Relaxed structures: ZnTe/Zn0.4375Mg0.5625Te on ZnTe(001)

Each layer is strained to the substrate's lattice, and an alloy is one quasirandom cell.

A superlattice of the two layers (Mg14Te48Zn34), relaxed in r2SCAN:
96
Lattice="8.6083 0 0 0 8.6083 0 0 0 37.8816" pbc="T T T"
Zn 0.013 0.021 0.734
Zn 4.284 0.018 0.703
Zn 0.009 4.283 0.74
Zn 4.281 4.282 0.702
Te 6.445 0.018 2.227
Te 6.441 4.286 2.229
Te 2.157 0.005 2.259
Te 2.156 4.299 2.26
Zn 6.452 6.457 3.741
Zn 2.155 2.152 3.783
Zn 6.452 2.151 3.774
Zn 2.154 6.457 3.772
Te 4.308 2.151 5.302
Te 8.606 2.151 5.297
Te 4.312 6.455 5.285
Te 8.601 6.454 5.281
Zn 0.004 4.307 6.816
Zn 4.314 4.308 6.815
Zn 0.004 8.602 6.815
Zn 4.314 8.602 6.815
Te 2.16 4.305 8.337
Te 6.461 4.304 8.341
Te 2.16 8.605 8.336
Te 6.461 8.606 8.34
Zn 2.162 2.15 9.861
Zn 6.457 2.15 9.862
Zn 2.162 6.455 9.862
Zn 6.457 6.456 9.863
Te 0.006 2.148 11.375
Te 4.312 2.148 11.399
Te 0.007 6.455 11.373
Te 4.312 6.455 11.396
Zn 0.014 4.303 12.889
Zn 4.322 4.303 12.924
Zn 0.014 8.603 12.894
Zn 4.322 8.603 12.929
Te 2.147 4.306 14.423
Te 6.493 4.31 14.434
Te 2.147 8.605 14.43
Te 6.492 8.601 14.44
Zn 2.134 2.154 15.943
Zn 6.51 2.154 15.949
Zn 2.132 6.453 15.953
Zn 6.514 6.453 15.977
Te 4.317 2.157 17.398
Te 4.308 6.441 17.422
Te 0.02 2.159 17.532
Te 0.033 6.452 17.561
Zn 0.029 0.019 19.079
Mg 4.292 0.006 19.086
Zn 0.027 4.288 19.103
Mg 4.293 4.285 19.12
Te 2.087 0.061 20.731
Te 6.541 4.313 20.696
Te 6.532 8.603 20.657
Te 2.076 4.253 20.767
Zn 2.092 2.143 22.352
Mg 6.493 2.135 22.365
Mg 2.113 6.479 22.4
Mg 6.515 6.478 22.391
Te 4.217 2.159 23.92
Te 0.069 2.082 24.045
Te 4.315 6.459 24.036
Te 0.008 6.526 24.159
Zn 0.032 0.036 25.719
Mg 4.266 0.044 25.687
Mg 0.014 4.268 25.708
Mg 4.258 4.271 25.696
Te 6.524 0.087 27.282
Te 2.077 0.002 27.383
Te 6.449 4.243 27.359
Te 2.128 4.307 27.447
Zn 2.1 2.142 28.938
Zn 6.507 2.144 28.929
Zn 2.092 6.471 28.948
Mg 6.498 6.489 28.936
Te 4.304 2.125 30.375
Te 0.001 2.151 30.546
Te 4.224 6.466 30.468
Te 0.068 6.461 30.639
Zn 0.031 0.032 32.137
Mg 4.263 0.024 32.131
Zn 0.031 4.274 32.135
Mg 4.265 4.262 32.095
Te 6.515 0 33.693
Te 6.507 4.305 33.68
Te 2.079 0.081 33.804
Te 2.089 4.223 33.79
Zn 2.1 2.155 35.436
Mg 6.463 2.156 35.389
Mg 2.122 6.453 35.411
Mg 6.483 6.454 35.397
Te 4.227 2.151 37.015
Te 0.036 2.156 37.069
Te 4.305 6.455 37.083
Te 8.604 6.452 37.137
